Relaxed point defects in Lu2TiO5 (Ama2)

Each is one defect in a periodic cell, named by the atoms that it adds and removes. Nearby atoms may have rearranged, and its site needn't be the most stable one. Unless it was free, the lattice is the bulk crystal's, which may come from another functional.

One O vacancy (Lu20O49Ti10, charge +2), loosely relaxed in r2SCAN:
79
Lattice="10.3034 0 0 0 -10.738 0 0 -5.369 -10.0594" pbc="T T T"
O 6.409 -15.568 -10.001
O 9.046 -15.568 -9.999
Lu 0.695 -14.577 -10.039
Lu 4.456 -14.578 -10.039
O 6.057 -12.977 -10.024
O 9.397 -12.977 -10.024
O 1.257 -5.904 -9.988
O 3.893 -5.904 -9.987
Ti 7.727 -14.253 -9.936
Ti 2.575 -7.208 -9.916
Ti 2.575 -12.505 -8.441
O 1.243 -11.253 -8.177
O 3.907 -11.252 -8.18
O 7.726 -13.662 -8.051
Lu 0.689 -9.198 -8.065
Lu 4.46 -9.197 -8.065
O 6.101 -7.609 -8.065
O 9.352 -7.609 -8.064
O 1.114 -13.837 -7.959
O 4.036 -13.836 -7.959
Lu 5.865 -12.249 -8.029
Lu 9.588 -12.249 -8.028
O 6.418 -10.206 -7.968
O 9.034 -10.206 -7.97
O 2.574 -7.802 -8.045
Ti 7.726 -8.874 -7.91
O 7.727 -8.313 -6.053
O 6.071 -13.012 -6.04
O 9.382 -13.013 -6.04
O 0.942 -8.539 -6.035
O 4.208 -8.538 -6.035
Ti 2.575 -7.263 -6.034
Lu 5.871 -6.949 -6.031
Lu 9.582 -6.95 -6.031
O 1.259 -5.946 -6.042
O 3.89 -5.947 -6.042
O 6.426 -4.866 -5.999
O 9.027 -4.866 -5.999
Lu 0.621 -3.93 -6.043
Lu 4.529 -3.93 -6.043
Ti 7.726 -3.494 -5.934
O 1.12 -3.1 -4.127
O 4.031 -3.1 -4.127
O 7.726 -2.927 -4.079
Lu 5.863 -12.253 -4.044
Lu 9.589 -12.253 -4.043
O 6.421 -10.208 -3.996
O 9.032 -10.207 -3.996
Lu 0.686 -9.202 -4.009
Lu 4.464 -9.202 -4.008
O 2.575 -7.795 -4.036
O 6.106 -7.61 -4.004
O 9.347 -7.61 -4.003
O 1.247 -11.259 -3.925
O 3.902 -11.258 -3.924
Ti 7.726 -8.873 -3.877
Ti 2.575 -12.513 -3.633
Ti 2.575 -7.206 -2.169
O 1.257 -5.904 -2.109
O 3.893 -5.904 -2.11
O 6.056 -2.244 -2.057
O 9.396 -2.243 -2.057
O 0.937 -8.519 -1.995
O 4.213 -8.519 -1.995
O 7.727 -8.313 -1.988
Lu 5.865 -6.908 -1.987
Lu 9.589 -6.907 -1.987
O 6.404 -4.829 -1.98
O 9.048 -4.829 -1.982
Lu 0.699 -3.839 -2.039
Lu 4.45 -3.839 -2.039
Ti 7.726 -3.514 -1.911
O 2.574 -2.368 -1.907
O 2.575 -7.728 -0.109
O 7.726 -2.93 -0.071
O 0.933 -3.149 -0.023
O 4.216 -3.149 -0.024
Lu 5.868 -1.543 -0.021
Lu 9.585 -1.544 -0.02

One O vacancy (Lu20O49Ti10, charge +1, atomic moments summing to 0.6 μB), loosely relaxed in r2SCAN:
79
Lattice="10.3034 0 0 0 -10.738 0 0 -5.369 -10.0594" pbc="T T T"
O 6.412 -15.574 -10.008
O 9.041 -15.574 -10.006
Lu 0.7 -14.584 -10.05
Lu 4.45 -14.584 -10.049
O 6.074 -12.978 -10.039
O 9.379 -12.978 -10.039
Ti 2.575 -7.228 -9.971
O 1.261 -5.914 -10.028
O 3.889 -5.914 -10.026
Ti 7.727 -14.253 -9.939
Ti 2.575 -12.533 -8.345
O 1.244 -11.255 -8.156
O 3.906 -11.255 -8.159
O 7.727 -13.668 -8.058
Lu 0.694 -9.2 -8.056
Lu 4.455 -9.199 -8.057
O 2.575 -7.792 -8.052
O 6.099 -7.601 -8.053
O 9.353 -7.601 -8.053
O 1.022 -13.858 -8.008
O 4.127 -13.857 -8.008
Lu 5.863 -12.259 -8.038
Lu 9.591 -12.258 -8.038
O 6.416 -10.201 -7.971
O 9.036 -10.201 -7.973
Ti 7.726 -8.873 -7.905
O 6.081 -12.985 -6.04
O 9.371 -12.985 -6.04
O 0.942 -8.517 -6.036
O 4.207 -8.517 -6.037
O 7.726 -8.307 -6.049
Ti 2.575 -7.24 -6.047
Lu 5.866 -6.925 -6.028
Lu 9.587 -6.925 -6.027
O 1.26 -5.922 -6.048
O 3.889 -5.922 -6.044
O 6.414 -4.844 -6
O 9.039 -4.844 -5.996
Lu 0.654 -3.876 -6.039
Lu 4.496 -3.876 -6.039
Ti 7.727 -3.492 -5.927
O 1.018 -3.126 -4.07
O 4.133 -3.125 -4.07
O 7.726 -2.932 -4.066
Lu 5.86 -12.26 -4.033
Lu 9.593 -12.26 -4.033
O 1.246 -11.259 -3.959
O 3.904 -11.258 -3.956
O 6.418 -10.201 -3.993
O 9.034 -10.201 -3.992
Lu 0.695 -9.202 -4.018
Lu 4.455 -9.202 -4.018
O 2.575 -7.79 -4.029
O 6.1 -7.6 -4.011
O 9.353 -7.6 -4.011
Ti 7.727 -8.873 -3.888
Ti 2.575 -12.542 -3.752
Ti 2.575 -7.226 -2.127
O 1.261 -5.913 -2.067
O 3.89 -5.913 -2.069
O 0.932 -8.518 -2.006
O 4.219 -8.518 -2.006
O 7.727 -8.313 -2.007
Lu 5.865 -6.908 -1.992
Lu 9.59 -6.908 -1.992
O 6.41 -4.835 -1.972
O 9.043 -4.835 -1.974
Lu 0.702 -3.845 -2.028
Lu 4.447 -3.845 -2.029
O 2.575 -2.431 -1.95
O 6.074 -2.24 -2.038
O 9.38 -2.239 -2.037
Ti 7.727 -3.512 -1.902
O 2.575 -7.793 -0.07
O 7.726 -2.935 -0.051
O 0.926 -3.148 -0.009
O 4.223 -3.148 -0.01
Lu 5.868 -1.545 -0.012
Lu 9.585 -1.545 -0.012

One Lu vacancy (Lu19O50Ti10, charge -3), loosely relaxed in r2SCAN:
79
Lattice="10.3034 0 0 0 -10.738 0 0 -5.369 -10.0594" pbc="T T T"
O 5.962 -12.966 -10.054
O 8.881 -15.567 -9.985
Lu 4.337 -14.61 -10.048
O 2.753 -12.892 -9.986
Ti 2.533 -7.221 -10.029
O 1.317 -5.961 -10.035
Ti 7.719 -14.25 -9.943
Ti 2.532 -12.634 -8.059
Lu 5.833 -12.279 -8.053
Lu 9.66 -12.339 -8.127
O 1.28 -11.242 -8.1
O 6.441 -10.211 -8.069
Lu 0.699 -9.208 -8.067
Lu 4.458 -9.238 -8.072
O 2.58 -7.864 -8.051
O 6.13 -7.59 -8.074
O 9.368 -7.571 -8.084
O 4.179 -13.917 -8.022
O 1.018 -13.797 -8.031
O 7.695 -13.724 -7.995
O 9.055 -10.224 -7.974
Ti 7.76 -8.887 -7.982
O 3.908 -11.279 -7.869
O 9.383 -12.956 -6.073
O 0.858 -8.53 -6.056
O 4.31 -8.526 -6.079
O 7.743 -8.294 -6.087
Lu 5.878 -6.922 -6.055
O 3.9 -5.927 -6.073
Lu 0.729 -3.837 -6.078
O 6.068 -12.973 -6.038
Ti 2.584 -7.272 -6.04
Lu 9.594 -6.915 -6.041
O 1.27 -5.921 -6.046
O 6.426 -4.841 -5.987
O 9.05 -4.832 -6.026
Lu 4.443 -3.853 -6.02
Ti 7.738 -3.498 -6.003
O 2.596 -13.21 -5.944
O 2.594 -7.891 -4.248
O 7.743 -2.9 -4.08
Ti 2.583 -12.617 -4.019
Lu 5.876 -12.28 -4.026
Lu 9.592 -12.276 -4.045
O 1.274 -11.278 -4.037
O 3.893 -11.279 -4.006
O 6.417 -10.203 -4.026
O 9.057 -10.197 -3.979
Lu 0.742 -9.179 -4
Lu 4.426 -9.19 -4.042
O 6.083 -7.596 -4.029
O 9.362 -7.582 -4.006
O 0.897 -3.153 -4.046
O 4.268 -3.145 -4.016
Ti 7.735 -8.874 -3.893
O 7.694 -8.354 -2.072
O 3.885 -5.905 -2.128
O 9.051 -4.844 -2.085
O 2.576 -2.476 -2.057
O 4.13 -8.523 -2.016
O 1.051 -8.387 -2.048
Lu 5.822 -6.916 -1.995
O 6.429 -4.847 -1.954
Lu 4.444 -3.858 -2.014
Lu 0.7 -3.814 -2.017
O 6.134 -2.234 -2.021
O 9.368 -2.192 -2.007
Lu 9.656 -6.959 -1.936
Ti 7.753 -3.523 -1.895
O 1.253 -5.841 -1.767
Ti 2.521 -7.223 -1.724
O 6.286 -10.164 -0.007
O 8.938 -7.342 -0.006
O 0.922 -3.173 -0.012
O 4.279 -3.191 -0.016
O 7.771 -2.979 -0.03
Lu 5.886 -1.522 -0.014
Lu 9.661 -1.404 -0.008
O 3.919 -0.601 0.001

One Lu vacancy (Lu19O50Ti10, charge -2, atomic moments summing to 0.9 μB), loosely relaxed in r2SCAN:
79
Lattice="10.3034 0 0 0 -10.738 0 0 -5.369 -10.0594" pbc="T T T"
O 6.368 -15.563 -10.058
O 8.558 -15.7 -10.026
Lu 4.33 -14.605 -10.047
O 6.004 -12.972 -10.049
O 2.777 -12.937 -10.001
Ti 7.657 -14.055 -9.923
Ti 2.533 -12.635 -8.082
Lu 9.681 -12.327 -8.093
O 1.288 -11.244 -8.126
O 6.433 -10.209 -8.055
Lu 0.711 -9.204 -8.068
Lu 4.442 -9.222 -8.071
O 2.576 -7.858 -8.054
O 6.14 -7.598 -8.066
O 9.361 -7.583 -8.077
O 4.206 -13.908 -8.024
O 1.024 -13.799 -8.019
O 7.689 -13.663 -8.028
Lu 5.811 -12.255 -8.009
O 9.057 -10.231 -7.979
Ti 7.757 -8.898 -7.955
O 3.896 -11.27 -7.878
O 9.376 -12.959 -6.06
O 0.87 -8.525 -6.058
O 4.303 -8.517 -6.077
O 7.745 -8.307 -6.066
Lu 5.873 -6.911 -6.061
O 3.901 -5.919 -6.077
Lu 0.74 -3.844 -6.069
O 6.081 -12.963 -6.021
Ti 2.586 -7.269 -6.041
Lu 9.599 -6.911 -6.043
O 1.269 -5.92 -6.043
O 6.427 -4.829 -5.987
O 9.051 -4.823 -6.03
Lu 4.439 -3.855 -6.014
O 2.603 -13.196 -5.949
Ti 7.739 -3.495 -5.943
O 2.601 -7.877 -4.225
Ti 2.585 -12.615 -4.051
O 1.272 -11.281 -4.062
O 7.746 -2.927 -4.066
Lu 5.869 -12.268 -4.008
Lu 9.6 -12.267 -4.035
O 3.896 -11.276 -4.015
O 6.422 -10.194 -3.998
O 9.057 -10.19 -3.951
Lu 0.755 -9.186 -4.014
Lu 4.425 -9.189 -4.046
O 6.08 -7.589 -4.042
O 9.378 -7.585 -4.015
O 0.915 -3.15 -4.039
O 4.255 -3.137 -4.011
Ti 7.737 -8.866 -3.901
O 1.059 -8.398 -2.056
O 7.695 -8.286 -2.068
O 3.886 -5.905 -2.138
O 9.055 -4.862 -2.057
O 4.168 -8.524 -2.01
Lu 9.675 -6.963 -1.968
Lu 5.818 -6.907 -2.037
O 6.424 -4.852 -1.953
Lu 4.437 -3.855 -2.012
Lu 0.706 -3.822 -2.014
O 2.573 -2.46 -2.017
O 6.135 -2.243 -2.021
O 9.368 -2.212 -2.015
Ti 7.753 -3.541 -1.894
Ti 2.528 -7.236 -1.759
O 1.27 -5.852 -1.776
O 9.087 -7.481 -0.003
O 0.911 -3.165 -0.012
O 4.281 -3.175 -0.015
O 7.769 -2.99 -0.032
Ti 2.517 -1.825 -0.018
Lu 5.88 -1.57 -0.011
Lu 9.65 -1.472 -0.013
O 1.27 -0.577 -0.013
O 3.931 -0.577 -0.002

One Ti vacancy (Lu20O50Ti9, charge -4), loosely relaxed in r2SCAN:
79
Lattice="10.3034 0 0 0 -10.738 0 0 -5.369 -10.0594" pbc="T T T"
O 4.543 -8.72 -10.055
Lu 9.737 -6.872 -10.052
O 6.448 -15.502 -9.95
O 9.001 -15.502 -10.045
Ti 7.725 -14.203 -9.988
O 7.729 -8.485 -10.009
O 4.206 -13.853 -8.069
O 0.94 -13.843 -8.068
O 7.731 -13.601 -8.059
Lu 5.849 -12.226 -8.067
Lu 9.606 -12.219 -8.062
Lu 0.731 -9.162 -8.054
Lu 4.425 -9.167 -8.052
Ti 2.575 -12.604 -8.026
O 1.279 -11.255 -8.017
O 3.876 -11.261 -8.017
O 6.125 -7.546 -8.026
O 9.324 -7.544 -8.025
O 6.421 -10.183 -7.895
O 9.038 -10.176 -7.893
Ti 7.726 -8.849 -7.948
O 2.578 -8.015 -7.712
O 2.576 -13.237 -6.071
O 6.065 -12.95 -6.09
O 9.39 -12.949 -6.088
O 6.422 -4.825 -6.066
O 9.035 -4.825 -6.073
Lu 0.702 -3.868 -6.081
Lu 4.451 -3.867 -6.077
O 0.806 -8.521 -5.959
O 4.348 -8.522 -5.956
O 7.727 -8.284 -6.002
Ti 2.576 -7.313 -5.997
Lu 5.869 -6.909 -6.011
Lu 9.588 -6.909 -6.01
O 1.263 -5.931 -5.994
O 3.89 -5.931 -6
Ti 7.728 -3.461 -6.018
O 7.728 -2.883 -4.197
O 1.259 -11.309 -4.054
O 3.892 -11.309 -4.063
O 0.817 -3.161 -4.104
O 4.336 -3.161 -4.1
Ti 2.576 -12.681 -4.027
Lu 5.878 -12.304 -4.048
Lu 9.576 -12.304 -4.046
O 6.425 -10.209 -3.965
O 9.03 -10.209 -3.968
Lu 0.706 -9.247 -3.992
Lu 4.445 -9.248 -3.989
O 2.576 -7.91 -4.013
O 6.118 -7.588 -3.994
O 9.337 -7.589 -3.992
Ti 7.727 -8.859 -3.918
O 2.573 -2.65 -2.329
O 6.419 -4.819 -2.058
O 9.035 -4.825 -2.06
O 0.927 -8.477 -2.011
O 4.229 -8.466 -2.013
O 7.723 -8.294 -2.018
Ti 2.576 -7.239 -1.959
Lu 5.854 -6.86 -2.012
Lu 9.599 -6.867 -2.007
O 1.27 -5.898 -2.045
O 3.876 -5.892 -2.045
Lu 0.726 -3.811 -2.005
Lu 4.424 -3.805 -1.999
O 6.188 -2.197 -2.023
O 9.278 -2.199 -2.02
Ti 7.73 -3.5 -1.764
O 4.012 -0.435 -0.152
Lu 0.711 -9.227 -0.009
Lu 4.438 -9.23 -0.019
O 2.576 -7.736 -0.025
O 6.109 -7.498 -0.013
O 9.342 -7.494 -0.005
O 0.609 -3.352 -0.001
Lu 5.72 -1.505 -0.004
O 1.148 -0.434 0.001

One Ti vacancy (Lu20O50Ti9, charge -3, atomic moments summing to 0.9 μB), loosely relaxed in r2SCAN:
79
Lattice="10.3034 0 0 0 -10.738 0 0 -5.369 -10.0594" pbc="T T T"
O 4.505 -8.685 -10.058
Lu 5.729 -6.913 -10.054
Lu 9.73 -6.912 -10.053
O 6.41 -15.541 -10.019
O 9.044 -15.541 -10.03
Ti 7.727 -14.246 -9.991
O 7.728 -8.37 -10.032
O 0.936 -13.841 -8.064
O 4.215 -13.842 -8.063
O 7.728 -13.637 -8.083
Lu 5.863 -12.226 -8.065
Lu 9.593 -12.225 -8.065
Lu 0.735 -9.169 -8.052
Lu 4.418 -9.17 -8.05
Ti 2.575 -12.593 -8.001
O 1.271 -11.26 -8.012
O 3.882 -11.262 -8.014
O 6.115 -7.548 -8.026
O 9.34 -7.547 -8.027
O 6.423 -10.177 -7.936
O 9.033 -10.176 -7.937
Ti 7.728 -8.847 -7.939
O 2.577 -8.003 -7.724
O 2.576 -13.227 -6.074
O 6.083 -12.951 -6.089
O 9.372 -12.95 -6.089
O 6.42 -4.827 -6.053
O 9.035 -4.827 -6.057
Lu 0.702 -3.869 -6.076
Lu 4.45 -3.869 -6.075
O 0.814 -8.521 -5.96
O 4.338 -8.522 -5.959
O 7.728 -8.3 -6.014
Ti 2.576 -7.306 -6.012
Lu 5.865 -6.91 -6.007
Lu 9.59 -6.91 -6.008
O 1.261 -5.93 -6.008
O 3.891 -5.93 -6.011
Ti 7.728 -3.478 -5.994
O 7.728 -2.907 -4.158
Lu 5.876 -12.302 -4.05
O 0.82 -3.161 -4.1
O 4.332 -3.161 -4.1
Ti 2.576 -12.674 -4.021
Lu 9.578 -12.302 -4.05
O 1.258 -11.308 -4.042
O 3.894 -11.308 -4.044
O 6.424 -10.209 -3.973
O 9.031 -10.209 -3.974
Lu 0.704 -9.248 -3.995
Lu 4.447 -9.248 -3.995
O 2.576 -7.892 -3.998
O 6.123 -7.589 -3.991
O 9.331 -7.588 -3.991
Ti 7.727 -8.869 -3.921
O 2.575 -2.637 -2.32
O 1.268 -5.898 -2.06
O 3.883 -5.898 -2.059
O 0.917 -8.476 -2.015
O 4.235 -8.473 -2.015
O 7.727 -8.306 -2.006
Ti 2.576 -7.231 -2.014
Lu 5.865 -6.864 -2.009
Lu 9.591 -6.865 -2.008
O 6.424 -4.816 -2.018
O 9.031 -4.817 -2.02
Lu 0.729 -3.811 -2.007
Lu 4.422 -3.81 -2.006
O 6.155 -2.194 -2.023
O 9.302 -2.194 -2.022
Ti 7.728 -3.484 -1.799
Lu 0.727 -9.168 -0.009
Lu 4.424 -9.167 -0.01
O 2.576 -7.754 -0.031
O 6.101 -7.541 -0.009
O 9.354 -7.54 -0.008
O 0.647 -3.316 0
O 1.229 -0.426 -0.02
O 3.925 -0.427 -0.037

One interstitial O atom (Lu20O51Ti10, charge -2), loosely relaxed in r2SCAN:
81
Lattice="10.3034 0 0 0 -10.738 0 0 -5.369 -10.0594" pbc="T T T"
O 6.404 -15.616 -10.035
O 9.05 -15.618 -10.029
O 6.182 -13.015 -10.035
O 9.271 -13.016 -10.035
Ti 7.727 -14.319 -9.858
O 2.576 -13.355 -9.804
O 6.416 -10.222 -8.073
O 9.037 -10.222 -8.072
Lu 0.723 -9.247 -8.113
Lu 4.428 -9.246 -8.113
O 2.575 -7.846 -8.122
O 6.08 -7.623 -8.11
O 9.374 -7.624 -8.109
O 0.817 -13.928 -8.025
O 4.335 -13.929 -8.026
O 7.727 -13.771 -8.005
Ti 2.575 -12.675 -8.028
Lu 5.856 -12.304 -8.035
Lu 9.599 -12.304 -8.036
O 1.259 -11.321 -7.994
O 3.893 -11.321 -7.992
Ti 7.727 -8.888 -8.035
O 2.576 -13.273 -6.069
O 0.911 -8.539 -6.1
O 4.24 -8.539 -6.098
O 7.727 -8.296 -6.122
Ti 2.575 -7.248 -6.055
Lu 5.863 -6.931 -6.086
Lu 9.592 -6.931 -6.086
O 1.256 -5.93 -6.129
O 3.895 -5.93 -6.128
O 6.118 -12.964 -6.024
O 9.337 -12.964 -6.024
O 6.415 -4.855 -5.968
O 9.04 -4.855 -5.968
Lu 0.717 -3.857 -6.015
Lu 4.435 -3.857 -6.015
Ti 7.727 -3.53 -5.916
O 2.574 -7.763 -4.172
O 6.076 -7.561 -4.051
O 9.377 -7.563 -4.051
Ti 2.577 -12.593 -3.96
Lu 9.611 -12.251 -4.022
Lu 5.844 -12.25 -4.021
O 1.274 -11.236 -4.027
O 3.877 -11.233 -4.022
O 6.402 -10.169 -4.009
O 9.05 -10.171 -4.01
Lu 0.736 -9.155 -4.033
Lu 4.414 -9.151 -4.031
O 0.909 -3.064 -4.038
O 4.244 -3.061 -4.04
O 7.728 -2.933 -4.04
Ti 7.727 -8.859 -3.943
O 2.584 -5.148 -3.052
O 6.394 -4.852 -2.158
O 9.063 -4.853 -2.156
O 7.728 -8.323 -2.09
Ti 2.582 -6.715 -2.086
Lu 0.832 -3.986 -2.069
Lu 4.325 -3.978 -2.07
O 2.575 -2.361 -2.05
O 9.357 -2.254 -2.051
O 0.94 -8.425 -2.048
O 4.2 -8.407 -2.049
Lu 5.899 -6.942 -1.971
Lu 9.563 -6.945 -1.972
Ti 7.729 -3.539 -2.025
O 6.099 -2.252 -2.05
O 1.094 -5.984 -1.239
O 4.063 -5.977 -1.232
O 0.954 -3.149 -0.072
O 4.198 -3.147 -0.072
O 7.727 -2.99 -0.062
Lu 5.844 -1.572 -0.064
Lu 9.61 -1.574 -0.064
Lu 0.727 -9.176 -0.036
Lu 4.424 -9.175 -0.037
Ti 2.576 -1.86 -0.016
O 1.264 -0.531 -0.038
O 3.886 -0.529 -0.041

One interstitial O atom (Lu20O51Ti10, charge -1, atomic moments summing to 0.9 μB), loosely relaxed in r2SCAN:
81
Lattice="10.3034 0 0 0 -10.738 0 0 -5.369 -10.0594" pbc="T T T"
O 9.315 -12.994 -10.05
O 6.421 -15.618 -10.029
O 9.063 -15.594 -10.035
O 6.171 -13.02 -10.044
Ti 7.734 -14.307 -9.872
O 2.588 -13.303 -9.881
Ti 2.581 -12.656 -8.056
O 6.421 -10.219 -8.055
O 9.042 -10.212 -8.057
Lu 0.721 -9.234 -8.086
Lu 4.434 -9.243 -8.09
O 2.579 -7.818 -8.093
O 6.081 -7.625 -8.087
O 9.369 -7.616 -8.083
O 0.85 -13.912 -8.035
O 4.308 -13.916 -8.04
O 7.735 -13.756 -8.022
Lu 5.862 -12.3 -8.038
Lu 9.602 -12.291 -8.037
O 1.265 -11.307 -8.025
O 3.898 -11.314 -8.023
Ti 7.729 -8.887 -8.029
O 2.578 -13.247 -6.072
O 0.946 -8.523 -6.07
O 4.224 -8.531 -6.082
O 7.733 -8.294 -6.08
Ti 2.583 -7.229 -6.09
Lu 5.868 -6.922 -6.07
Lu 9.598 -6.913 -6.068
O 1.269 -5.917 -6.139
O 3.899 -5.919 -6.1
O 6.103 -12.971 -6.023
O 9.336 -12.958 -6.028
O 6.42 -4.849 -5.979
O 9.045 -4.843 -5.962
Lu 0.72 -3.839 -6.019
Lu 4.436 -3.843 -6.027
Ti 7.729 -3.526 -5.92
O 2.613 -7.745 -4.094
O 6.069 -7.589 -4.051
Ti 2.561 -12.591 -3.974
Lu 5.835 -12.28 -4.011
Lu 9.595 -12.24 -4.025
O 3.886 -11.265 -4.049
O 1.276 -11.229 -4.009
O 6.429 -10.201 -4.003
O 9.073 -10.157 -4.031
Lu 0.749 -9.154 -4.029
Lu 4.443 -9.19 -4.046
Ti 7.738 -8.867 -3.978
O 9.413 -7.56 -4.045
O 4.205 -3.13 -4.023
O 0.897 -3.042 -4.044
O 7.722 -2.936 -4.029
O 2.311 -5.235 -3.019
O 4.186 -8.479 -2.051
O 7.76 -8.305 -2.106
Ti 2.615 -6.985 -2.132
O 6.384 -4.851 -2.124
O 9.046 -4.848 -2.104
Lu 0.746 -3.874 -2.057
O 1.003 -8.404 -2.036
Lu 5.93 -6.952 -1.991
Lu 9.574 -6.925 -1.995
Lu 4.293 -3.978 -2.041
Ti 7.7 -3.535 -2.007
O 2.56 -2.364 -2.042
O 6.067 -2.274 -2.032
O 9.349 -2.235 -2.036
O 4.054 -6.036 -1.436
O 1.198 -5.934 -1.355
O 4.185 -3.165 -0.05
Lu 0.738 -9.179 -0.025
Lu 4.436 -9.197 -0.028
O 0.938 -3.133 -0.038
O 7.722 -2.98 -0.042
Ti 2.568 -1.854 -0.015
Lu 5.841 -1.576 -0.042
Lu 9.594 -1.555 -0.035
O 1.263 -0.53 -0.029
O 3.888 -0.541 -0.022

One interstitial Lu atom (Lu21O50Ti10, charge +3), loosely relaxed in r2SCAN:
81
Lattice="10.3034 0 0 0 -10.738 0 0 -5.369 -10.0594" pbc="T T T"
O 6.113 -13.011 -10.054
O 9.34 -13.011 -10.055
Lu 5.837 -6.922 -10.058
O 1.267 -5.946 -10.017
O 3.881 -5.945 -10.014
Ti 2.574 -7.272 -9.937
O 0.93 -13.914 -8.055
O 4.22 -13.914 -8.054
Lu 5.834 -12.288 -8.083
Lu 9.62 -12.287 -8.085
Lu 0.719 -9.261 -8.07
Lu 4.431 -9.259 -8.069
O 2.574 -7.847 -8.062
O 6.116 -7.646 -8.089
O 9.337 -7.647 -8.089
O 7.727 -13.76 -8.044
O 1.271 -11.322 -8.018
O 3.88 -11.321 -8.018
O 6.406 -10.236 -8.038
O 9.046 -10.236 -8.04
Ti 2.575 -12.65 -7.941
Ti 7.726 -8.938 -7.929
Ti 7.727 -3.38 -6.223
O 6.133 -12.987 -6.066
O 9.32 -12.987 -6.066
O 7.727 -8.363 -6.059
Lu 5.79 -6.956 -6.126
Lu 9.664 -6.956 -6.127
O 1.271 -5.925 -6.074
O 3.878 -5.925 -6.074
O 2.575 -13.232 -6.046
O 0.906 -8.533 -6.047
O 4.243 -8.533 -6.046
Ti 2.575 -7.252 -5.983
Lu 0.713 -3.868 -6.038
Lu 4.437 -3.869 -6.037
O 6.451 -4.873 -5.84
O 9.001 -4.872 -5.841
O 2.575 -7.811 -4.082
Ti 2.575 -12.649 -3.956
Lu 5.87 -12.263 -4.047
Lu 9.584 -12.262 -4.048
O 1.267 -11.297 -4.01
O 3.884 -11.298 -4.008
O 6.374 -10.099 -4.044
O 9.08 -10.099 -4.043
Lu 0.795 -9.256 -4.041
Lu 4.355 -9.257 -4.04
Ti 7.727 -8.857 -4.024
O 6.33 -7.247 -4.039
O 9.124 -7.247 -4.039
Lu 7.727 -5.347 -4.043
O 0.886 -3.124 -4.047
O 4.264 -3.123 -4.047
O 7.727 -3.003 -4.036
O 6.451 -4.862 -2.251
O 9.003 -4.863 -2.251
O 2.575 -2.501 -2.094
O 0.919 -8.518 -2.043
O 4.232 -8.518 -2.043
O 7.727 -8.369 -2.029
Lu 5.789 -6.943 -1.954
Lu 9.665 -6.942 -1.954
Lu 0.724 -3.853 -2.035
Lu 4.425 -3.852 -2.037
O 6.125 -2.242 -2.024
O 9.328 -2.243 -2.025
Ti 2.575 -7.245 -1.882
O 1.269 -5.913 -1.918
O 3.882 -5.914 -1.918
Ti 7.726 -3.371 -1.862
O 6.406 -10.235 -0.062
O 9.046 -10.236 -0.061
Ti 7.727 -8.943 -0.146
Lu 0.72 -9.252 -0.006
Lu 4.429 -9.251 -0.006
O 2.575 -7.853 -0.043
O 0.936 -3.168 -0.022
O 4.214 -3.168 -0.022
O 7.726 -3.005 -0.047
Lu 9.615 -1.554 0.001

One interstitial Ti atom (Lu20O50Ti11, charge +4), loosely relaxed in r2SCAN:
81
Lattice="10.3034 0 0 0 -10.738 0 0 -5.369 -10.0594" pbc="T T T"
O 9.024 -15.617 -10.021
Lu 4.468 -14.652 -9.984
Lu 0.673 -14.623 -10.031
O 9.29 -13.042 -9.985
O 2.576 -13.174 -9.943
O 6.405 -15.652 -9.824
Ti 7.713 -14.336 -9.711
Ti 7.711 -8.978 -8.417
O 6.399 -10.29 -8.317
O 2.577 -7.805 -8.158
O 9.024 -10.254 -8.088
Lu 0.669 -9.258 -8.075
Lu 4.472 -9.284 -8.125
O 9.284 -7.679 -8.124
O 0.936 -13.903 -8.038
O 4.19 -13.903 -8.014
Lu 5.826 -12.322 -8.044
Lu 9.589 -12.295 -7.985
O 1.244 -11.309 -8.021
O 6.183 -7.723 -8.046
O 7.722 -13.755 -7.926
Ti 2.555 -12.607 -7.911
O 3.88 -11.314 -7.93
Ti 2.662 -7.328 -6.391
O 3.872 -5.934 -6.278
Lu 9.547 -6.917 -6.155
O 4.121 -8.557 -6.094
O 1.021 -8.535 -6.072
Lu 5.863 -6.908 -6.057
O 9.018 -4.845 -6.09
Lu 0.635 -3.786 -6.054
O 2.507 -13.162 -5.978
O 6.069 -12.979 -6.026
O 1.283 -5.914 -5.962
Lu 4.403 -3.871 -6.025
O 9.383 -12.957 -5.927
O 6.375 -4.845 -5.896
Ti 7.679 -3.557 -5.934
O 7.777 -8.024 -5.676
Ti 2.596 -12.6 -4.038
Lu 5.754 -12.291 -4.025
Lu 9.276 -11.997 -4.025
O 1.064 -11.52 -4.023
O 3.755 -11.237 -4.035
O 6.319 -10.216 -4.03
O 9.101 -9.876 -4.019
Lu 0.833 -9.271 -4.021
Lu 4.351 -9.156 -4.025
Ti 7.525 -8.831 -4.008
O 5.815 -7.601 -4.021
O 2.569 -7.518 -4.013
O 10.15 -7.058 -4.025
Ti 1.404 -6.047 -4.025
O 1.344 -4.091 -4.026
O 4.184 -3.119 -4.029
O 7.657 -2.926 -4.025
O 7.775 -8.042 -2.329
O 6.372 -4.844 -2.17
O 1.285 -5.914 -2.085
Ti 7.676 -3.556 -2.138
O 2.507 -2.423 -2.068
O 9.384 -2.218 -2.123
O 4.119 -8.557 -1.956
O 1.02 -8.529 -1.974
Lu 5.869 -6.907 -1.992
O 9.016 -4.841 -1.972
Lu 4.4 -3.866 -2.029
Lu 0.637 -3.786 -2
O 6.067 -2.242 -2.024
Lu 9.542 -6.913 -1.898
O 3.875 -5.933 -1.765
Ti 2.665 -7.325 -1.653
Ti 2.556 -1.868 -0.156
O 7.724 -3.018 -0.13
Lu 9.59 -1.556 -0.064
O 3.882 -0.575 -0.114
O 6.169 -7.718 -0.001
O 0.934 -3.165 -0.01
O 4.191 -3.164 -0.036
Lu 5.826 -1.582 -0.006
O 1.244 -0.57 -0.037
